Relaxed crystal structures

CuZnCoFeS4 (P-4m2), relaxed in r2SCAN+rVV10:
{"group": "P-4m2", "cell": {"a": 3.776, "c": 9.983}, "sites": [["Cu", "1a", 0, 0, 0], ["Zn", "1b", 0.5, 0.5, 0], ["Co", "1c", 0.5, 0.5, 0.5], ["Fe", "1d", 0, 0, 0.5], ["S", "2g", 0, 0.5, 0.1393], ["S", "2g", 0, 0.5, 0.6222]]}

CuZnCoFeS4 (I-4), relaxed in r2SCAN+rVV10:
{"group": "I-4", "cell": {"a": 5.275, "c": 10.455}, "sites": [["Cu", "2a", 0, 0, 0], ["Fe", "2b", 0, 0, 0.5], ["Zn", "2c", 0, 0.5, 0.25], ["Co", "2d", 0, 0.5, 0.75], ["S", "8g", 0.2575, 0.2446, 0.1238]]}

CuZnCoFeS4 (P2), relaxed in r2SCAN+rVV10:
{"group": "P2", "cell": {"a": 5.254, "b": 10.525, "c": 5.269, "beta": 89.97}, "sites": [["Cu", "1a", 0, 0, 0], ["Fe", "1d", 0.5, 0.0027, 0.5], ["Cu", "1b", 0, 0.2478, 0.5], ["Fe", "1c", 0.5, 0.2461, 0], ["Co", "1a", 0, 0.492, 0], ["Co", "1d", 0.5, 0.4918, 0.5], ["Zn", "1b", 0, 0.7466, 0.5], ["Zn", "1c", 0.5, 0.746, 0], ["S", "2e", 0.2528, 0.1238, 0.2495], ["S", "2e", 0.2512, 0.3697, 0.7503], ["S", "2e", 0.2488, 0.6154, 0.251], ["S", "2e", 0.2501, 0.8768, 0.7489]]}

CuZnCoFeS4 (P2), relaxed in r2SCAN+rVV10:
{"group": "P2", "cell": {"a": 5.26, "b": 52.329, "c": 5.264, "beta": 89.99}, "sites": [["Cu", "1a", 0, 0, 0], ["Fe", "1d", 0.5, 0.0003, 0.5], ["Cu", "1b", 0, 0.0494, 0.5], ["Fe", "1c", 0.5, 0.0493, 0], ["Cu", "1d", 0.5, 0.0985, 0.5], ["Fe", "1a", 0, 0.0986, 0], ["Cu", "1c", 0.5, 0.1477, 0], ["Fe", "1b", 0, 0.1477, 0.5], ["Cu", "1a", 0, 0.1969, 0], ["Fe", "1d", 0.5, 0.1969, 0.5], ["Cu", "1b", 0, 0.2461, 0.5], ["Fe", "1c", 0.5, 0.2461, 0], ["Cu", "1d", 0.5, 0.2952, 0.5], ["Fe", "1a", 0, 0.2952, 0], ["Cu", "1c", 0.5, 0.3444, 0], ["Fe", "1b", 0, 0.3444, 0.5], ["Cu", "1a", 0, 0.3934, 0], ["Fe", "1d", 0.5, 0.3937, 0.5], ["Cu", "1b", 0, 0.4427, 0.5], ["Fe", "1c", 0.5, 0.4428, 0], ["Co", "1a", 0, 0.4923, 0], ["Co", "1d", 0.5, 0.4919, 0.5], ["Co", "1b", 0, 0.5411, 0.5], ["Co", "1c", 0.5, 0.5407, 0], ["Co", "1a", 0, 0.5898, 0], ["Co", "1d", 0.5, 0.5898, 0.5], ["Co", "1b", 0, 0.6387, 0.5], ["Co", "1c", 0.5, 0.6386, 0], ["Co", "1a", 0, 0.6876, 0], ["Co", "1d", 0.5, 0.6876, 0.5], ["Zn", "1b", 0, 0.7388, 0.5], ["Zn", "1c", 0.5, 0.7388, 0], ["Zn", "1a", 0, 0.7913, 0], ["Zn", "1d", 0.5, 0.7913, 0.5], ["Zn", "1b", 0, 0.8438, 0.5], ["Zn", "1c", 0.5, 0.8438, 0], ["Zn", "1a", 0, 0.8962, 0], ["Zn", "1d", 0.5, 0.8964, 0.5], ["Zn", "1b", 0, 0.9486, 0.5], ["Zn", "1c", 0.5, 0.949, 0], ["S", "2e", 0.2538, 0.0248, 0.2497], ["S", "2e", 0.2501, 0.074, 0.7547], ["S", "2e", 0.2457, 0.1231, 0.2501], ["S", "2e", 0.25, 0.1723, 0.7456], ["S", "2e", 0.2544, 0.2215, 0.25], ["S", "2e", 0.25, 0.2706, 0.7544], ["S", "2e", 0.2457, 0.3198, 0.2498], ["S", "2e", 0.2503, 0.369, 0.7449], ["S", "2e", 0.2543, 0.4181, 0.2488], ["S", "2e", 0.245, 0.4676, 0.7524], ["S", "2e", 0.2484, 0.5165, 0.2516], ["S", "2e", 0.2507, 0.5653, 0.7507], ["S", "2e", 0.2499, 0.6142, 0.2502], ["S", "2e", 0.2501, 0.6632, 0.7501], ["S", "2e", 0.25, 0.7124, 0.25], ["S", "2e", 0.25, 0.765, 0.75], ["S", "2e", 0.25, 0.8175, 0.2499], ["S", "2e", 0.2503, 0.87, 0.7495], ["S", "2e", 0.2497, 0.9225, 0.2485], ["S", "2e", 0.249, 0.9751, 0.7485]]}

CuZnCoFeS4 (Pc), relaxed in r2SCAN+rVV10:
{"group": "Pn", "cell": {"a": 7.411, "b": 6.405, "c": 6.144, "beta": 89.9}, "sites": [["Cu", "2a", 0.25, 0.3317, 0], ["Zn", "2a", 0.7511, 0.3294, -0.0039], ["Fe", "2a", 0.0016, 0.8327, -0.0045], ["Co", "2a", 0.501, 0.8331, -0.0064], ["S", "2a", 0.2494, 0.329, 0.3688], ["S", "2a", 0.7526, 0.3341, 0.3754], ["S", "2a", 0.9962, 0.8385, 0.3634], ["S", "2a", 0.5051, 0.838, 0.3611]]}

CuZnCoFeS4 (P-421m), relaxed in r2SCAN+rVV10:
{"group": "P-42_1m", "cell": {"a": 5.273, "c": 10.488}, "sites": [["Cu", "2c", 0, 0.5, 0.2559], ["Zn", "2a", 0, 0, 0], ["Co", "2b", 0, 0, 0.5], ["Fe", "2c", 0, 0.5, 0.7443], ["S", "4e", 0.2478, 0.7478, 0.6223], ["S", "4e", 0.2504, 0.7504, 0.1308]]}

CuZnCoFeS4 (P2221), relaxed in r2SCAN+rVV10:
{"group": "P222_1", "cell": {"a": 5.276, "b": 10.43, "c": 5.284}, "sites": [["Cu", "2c", 0, 0.1233, 0.25], ["Zn", "2d", 0.5, 0.3732, 0.25], ["Co", "2c", 0, 0.6268, 0.25], ["Fe", "2d", 0.5, 0.878, 0.25], ["S", "2a", 0.2538, 0, 0], ["S", "2b", 0.2393, 0.5, 0], ["S", "4e", 0.245, 0.2463, 0.5074]]}

CuZn2GaS4 (I-4), no spin, relaxed in r2SCAN+rVV10:
{"group": "I-4", "cell": {"a": 5.317, "c": 10.663}, "sites": [["Cu", "2a", 0, 0, 0], ["Zn", "2b", 0, 0, 0.5], ["Ga", "2c", 0, 0.5, 0.25], ["Zn", "2d", 0, 0.5, 0.75], ["S", "8g", 0.2432, 0.2507, 0.1243]]}

CuZn2GaS4 (P2221), no spin, relaxed in r2SCAN+rVV10:
{"group": "P222_1", "cell": {"a": 5.337, "b": 53.013, "c": 5.332}, "sites": [["Cu", "2c", 0, 0.0245, 0.25], ["Cu", "2c", 0, 0.2201, 0.25], ["Cu", "2c", 0, 0.8288, 0.25], ["Cu", "2d", 0.5, 0.0735, 0.25], ["Cu", "2d", 0.5, 0.8775, 0.25], ["Zn", "2c", 0, 0.3217, 0.25], ["Zn", "2c", 0, 0.4235, 0.25], ["Zn", "2c", 0, 0.5255, 0.25], ["Zn", "2c", 0, 0.6275, 0.25], ["Zn", "2c", 0, 0.7294, 0.25], ["Zn", "2d", 0.5, 0.2701, 0.25], ["Zn", "2d", 0.5, 0.3724, 0.25], ["Zn", "2d", 0.5, 0.4745, 0.25], ["Zn", "2d", 0.5, 0.5766, 0.25], ["Zn", "2d", 0.5, 0.6788, 0.25], ["Ga", "2c", 0, 0.1225, 0.25], ["Ga", "2c", 0, 0.9265, 0.25], ["Ga", "2d", 0.5, 0.1716, 0.25], ["Ga", "2d", 0.5, 0.7794, 0.25], ["Ga", "2d", 0.5, 0.9755, 0.25], ["S", "2a", 0.2499, 0, 0], ["S", "2b", 0.25, 0.5, 0], ["S", "4e", 0.2473, 0.2448, 0.5007], ["S", "4e", 0.2492, 0.1959, 0.9976], ["S", "4e", 0.2491, 0.2959, 0.0025], ["S", "4e", 0.2501, 0.049, 0.4998], ["S", "4e", 0.25, 0.098, 0.9998], ["S", "4e", 0.2499, 0.3979, 0.0002], ["S", "4e", 0.2501, 0.449, 0.5001], ["S", "4e", 0.2506, 0.147, 0.4993], ["S", "4e", 0.2506, 0.3469, 0.5009]]}

CuZnCoFeS4 (P21), relaxed in r2SCAN+rVV10:
{"group": "P2_1", "cell": {"a": 5.235, "b": 5.319, "c": 31.561, "beta": 90.05}, "sites": [["Cu", "2a", 0.2478, 0, 0.3371], ["Cu", "2a", 0.2494, 0.0253, 0.1694], ["Cu", "2a", 0.2514, 0.0215, 0.8321], ["Zn", "2a", 0.2497, 0.0259, 0], ["Zn", "2a", 0.2501, 0.5255, 0.9132], ["Zn", "2a", 0.2511, 0.5263, 0.0869], ["Co", "2a", 0.2437, 0.5132, 0.2542], ["Co", "2a", 0.2505, 0.4867, 0.5781], ["Co", "2a", 0.2516, 0.5146, 0.7458], ["Fe", "2a", 0.2485, 0.4908, 0.4194], ["Fe", "2a", 0.2528, 0.991, 0.4209], ["Fe", "2a", 0.2587, 0.0131, 0.2542], ["S", "2a", 0.0003, 0.7683, 0.2136], ["S", "2a", 0.0003, 0.7758, 0.0434], ["S", "2a", 0.002, 0.2505, 0.6206], ["S", "2a", 0.0023, 0.2573, 0.2944], ["S", "2a", 0.0016, 0.2749, 0.1299], ["S", "2a", 0.009, 0.2341, 0.46], ["S", "2a", 0.492, 0.7331, 0.4591], ["S", "2a", 0.4994, 0.7426, 0.6199], ["S", "2a", 0.499, 0.7514, 0.2946], ["S", "2a", 0.4997, 0.2767, 0.8697], ["S", "2a", 0.4998, 0.776, 0.9567], ["S", "2a", 0.4999, 0.7769, 0.7865]]}
